Relaxed structures: R-3m NaInS2(10-14) on P63/mmc WS2(0001)

3 cells of NaInS2(10-14) on 10 of WS2(0001), with [3-2-1-1] along [5-4-10]; the film is strained by +0.8% and −4.5% in the plane and +1.4% along its normal. The learned potential PET-MAD placed the film on the substrate, for up to three pairs of terminations. DFT then relaxed up to 6 Å on each side of the interface, with the rest of the substrate held and the rest of the film rigid, and the same atoms of each slab alone.

The interface (21 In, 21 Na, 122 S and 40 W atoms), relaxed in r2SCAN+rVV10:
204
Lattice="-1.5837 8.2292 0 -9.5022 -5.4861 0 0 0 56" pbc="T T F"
S -9.501 -1.83 7.065
S -6.334 -1.83 7.065
S -7.917 0.913 7.065
S -4.75 0.913 7.065
S -1.583 0.913 7.065
S -9.501 3.656 7.065
S -6.334 3.656 7.065
S -3.166 3.656 7.065
S -4.75 6.4 7.065
S -1.583 6.399 7.065
W -9.503 -3.659 8.627
W -7.919 -0.916 8.627
W -4.752 -0.916 8.627
W -9.503 1.827 8.627
W -6.335 1.827 8.627
W -3.168 1.827 8.627
W -7.919 4.57 8.627
W -4.752 4.57 8.627
W -1.584 4.57 8.627
W -3.168 7.314 8.627
S -7.918 -4.572 10.189
S -9.502 -1.829 10.189
S -6.335 -1.829 10.189
S -3.167 -1.829 10.189
S -7.918 0.914 10.189
S -4.751 0.914 10.189
S -1.584 0.914 10.189
S -6.335 3.657 10.189
S -3.167 3.657 10.189
S -1.584 6.4 10.189
S -9.502 -3.657 13.242
S -6.335 -3.657 13.242
S -7.918 -0.914 13.242
S -4.751 -0.914 13.242
S -1.584 -0.914 13.242
S -9.502 1.829 13.242
S -6.335 1.829 13.242
S -3.167 1.829 13.242
S -4.751 4.572 13.242
S -1.584 4.572 13.242
W -7.918 -4.572 14.804
W -9.502 -1.829 14.804
W -6.335 -1.829 14.804
W -3.167 -1.829 14.804
W -7.918 0.914 14.804
W -4.751 0.914 14.804
W -1.584 0.914 14.804
W -6.335 3.657 14.804
W -3.167 3.657 14.804
W -1.584 6.401 14.804
S -9.502 -3.657 16.365
S -6.335 -3.657 16.365
S -7.918 -0.914 16.365
S -4.751 -0.914 16.365
S -1.584 -0.914 16.365
S -9.502 1.829 16.365
S -6.335 1.829 16.365
S -3.167 1.829 16.365
S -4.751 4.572 16.365
S -1.584 4.572 16.365
S -7.918 -4.572 19.451
S -9.502 -1.829 19.451
S -6.335 -1.829 19.451
S -3.167 -1.829 19.451
S -7.918 0.914 19.451
S -4.751 0.914 19.451
S -1.584 0.914 19.451
S -6.335 3.657 19.451
S -3.167 3.657 19.451
S -1.584 6.401 19.451
W -9.502 -3.657 21.013
W -6.335 -3.657 21.013
W -7.918 -0.914 21.013
W -4.751 -0.914 21.013
W -1.584 -0.914 21.013
W -9.502 1.829 21.013
W -6.335 1.829 21.013
W -3.167 1.829 21.013
W -4.751 4.572 21.013
W -1.584 4.572 21.013
S -7.918 -4.572 22.575
S -9.502 -1.829 22.575
S -6.335 -1.829 22.575
S -3.167 -1.829 22.575
S -7.918 0.914 22.575
S -4.751 0.914 22.575
S -1.584 0.914 22.575
S -6.335 3.657 22.575
S -3.167 3.657 22.575
S -1.584 6.401 22.575
S -9.481 -3.644 25.639
S -6.312 -3.641 25.642
S -7.9 -0.902 25.643
S -4.731 -0.902 25.642
S -1.561 -0.902 25.637
S -9.48 1.841 25.642
S -6.318 1.838 25.648
S -3.153 1.837 25.643
S -4.734 4.584 25.638
S -1.568 4.582 25.638
W -7.896 -4.556 27.202
W -9.488 -1.818 27.203
W -6.314 -1.814 27.208
W -7.904 0.924 27.209
W -4.734 0.922 27.208
W -1.562 0.927 27.201
W -6.315 3.671 27.205
W -3.154 3.668 27.2
W -4.727 6.413 27.203
W -1.563 6.411 27.202
S -9.478 -3.647 28.768
S -6.31 -3.64 28.769
S -7.907 -0.909 28.767
S -4.721 -0.907 28.768
S -1.555 -0.897 28.761
S -9.486 1.849 28.768
S -6.321 1.841 28.773
S -3.149 1.838 28.769
S -4.731 4.587 28.767
S -1.575 4.579 28.762
S -6.291 -0.799 31.899
S -9.975 0.135 31.917
Na -3.865 0.746 31.871
Na -7.554 1.658 31.88
S -4.196 6.516 31.907
Na -1.764 8.055 31.922
S -7.268 -4.135 32.183
S -1.449 2.282 32.162
S -5.143 3.184 32.168
In -8.581 -1.916 32.296
In -2.77 4.488 32.291
In -6.477 5.385 32.297
S -8.633 -2.013 34.843
Na -2.516 -1.44 34.788
Na -6.202 -0.524 34.783
Na -9.895 0.393 34.79
In -1.475 2.182 34.829
In -5.17 3.091 34.828
In -8.869 4.003 34.833
S -2.825 4.39 34.838
S -6.523 5.298 34.843
S -0.105 0.018 34.932
S -3.792 0.935 34.929
S -7.488 1.846 34.933
S -7.269 -4.188 37.504
S -1.463 2.213 37.504
S -5.158 3.127 37.504
Na -4.851 -2.711 37.617
Na -8.546 -1.797 37.617
In -0.1 0.032 37.617
In -3.795 0.946 37.617
In -7.491 1.861 37.617
Na -2.74 4.604 37.617
S -2.433 -1.235 37.73
S -6.128 -0.321 37.73
S -9.823 0.594 37.73
S -0.105 0.057 40.281
S -3.801 0.971 40.281
S -7.496 1.886 40.281
Na -7.189 -3.953 40.394
In -2.438 -1.209 40.394
In -6.133 -0.295 40.394
In -9.829 0.619 40.394
Na -1.382 2.448 40.394
Na -5.077 3.362 40.394
S -4.771 -2.476 40.507
S -8.466 -1.562 40.507
S -2.659 4.838 40.507
S -2.443 -1.184 43.058
S -6.138 -0.27 43.058
S -9.834 0.644 43.058
Na -9.527 -5.194 43.171
In -4.776 -2.451 43.171
In -8.471 -1.536 43.171
Na -3.72 1.207 43.171
Na -7.415 2.121 43.171
In -2.664 4.864 43.171
S -7.109 -3.718 43.284
S -1.302 2.683 43.284
S -4.997 3.597 43.284
S -9.449 -4.984 45.946
S -4.78 -2.443 45.851
S -8.475 -1.529 45.851
S -3.642 1.417 45.946
S -7.338 2.331 45.946
S -2.668 4.871 45.851
In -7.101 -3.686 45.96
Na -2.369 -0.983 46.005
Na -6.064 -0.069 46.005
Na -9.759 0.845 46.005
In -1.294 2.714 45.96
In -4.99 3.629 45.96
In -9.504 -5.085 48.495
In -3.697 1.316 48.495
In -7.393 2.23 48.495
S -7.129 -3.781 48.617
S -1.322 2.619 48.617
S -5.017 3.533 48.617
Na -4.706 -2.237 48.782
Na -8.401 -1.322 48.782
Na -2.594 5.078 48.782
S -2.284 -0.709 48.962
S -5.979 0.206 48.962
S -9.674 1.12 48.962

The strained slab of R-3m NaInS2(10-14) alone (21 In, 21 Na and 42 S atoms), relaxed in r2SCAN+rVV10:
84
Lattice="-1.5837 8.2292 0 -9.5022 -5.4861 0 0 0 30.24" pbc="T T F"
S -6.266 -0.778 6.558
S -9.961 0.133 6.553
S -4.154 6.533 6.552
Na -3.847 0.747 6.734
Na -7.539 1.658 6.727
Na -1.733 8.063 6.729
S -7.236 -4.11 6.897
S -1.43 2.289 6.901
S -5.126 3.204 6.901
In -4.859 -2.804 7.02
In -8.552 -1.889 7.02
In -2.746 4.51 7.02
Na -2.487 -1.423 9.499
Na -6.186 -0.509 9.508
Na -9.88 0.405 9.503
S -8.608 -1.997 9.567
In -1.454 2.197 9.559
In -5.15 3.111 9.558
In -8.844 4.026 9.558
S -2.8 4.404 9.568
S -6.496 5.319 9.566
S -0.081 0.037 9.665
S -3.777 0.951 9.667
S -7.473 1.866 9.666
S -7.253 -4.177 12.231
S -1.447 2.223 12.231
S -5.142 3.138 12.231
Na -4.835 -2.7 12.344
Na -8.53 -1.786 12.344
In -0.084 0.043 12.344
In -3.779 0.957 12.344
In -7.475 1.871 12.344
Na -2.724 4.614 12.344
S -2.417 -1.224 12.457
S -6.112 -0.31 12.457
S -9.807 0.604 12.457
S -0.089 0.068 15.008
S -3.785 0.982 15.008
S -7.48 1.897 15.008
Na -7.173 -3.942 15.121
In -2.422 -1.199 15.121
In -6.117 -0.284 15.121
In -9.813 0.63 15.121
Na -1.366 2.459 15.121
Na -5.061 3.373 15.121
S -4.755 -2.466 15.234
S -8.45 -1.551 15.234
S -2.643 4.849 15.234
S -2.427 -1.173 17.785
S -6.122 -0.259 17.785
S -9.818 0.655 17.785
Na -9.511 -5.183 17.898
In -4.76 -2.44 17.898
In -8.455 -1.526 17.898
Na -3.704 1.217 17.898
Na -7.399 2.132 17.898
In -2.648 4.875 17.898
S -7.093 -3.707 18.011
S -1.286 2.694 18.011
S -4.981 3.608 18.011
S -4.764 -2.433 20.578
S -8.459 -1.518 20.578
S -2.652 4.882 20.578
S -9.433 -4.973 20.673
In -7.085 -3.675 20.687
Na -2.353 -0.973 20.731
Na -6.048 -0.058 20.731
Na -9.743 0.856 20.731
S -3.626 1.428 20.673
S -7.322 2.342 20.673
In -1.278 2.725 20.687
In -4.974 3.64 20.687
In -9.488 -5.074 23.221
In -3.681 1.327 23.221
In -7.377 2.241 23.221
S -7.113 -3.771 23.344
S -1.306 2.63 23.344
S -5.001 3.544 23.344
Na -4.69 -2.226 23.509
Na -8.385 -1.312 23.509
Na -2.578 5.089 23.509
S -2.268 -0.698 23.688
S -5.963 0.216 23.688
S -9.658 1.131 23.688
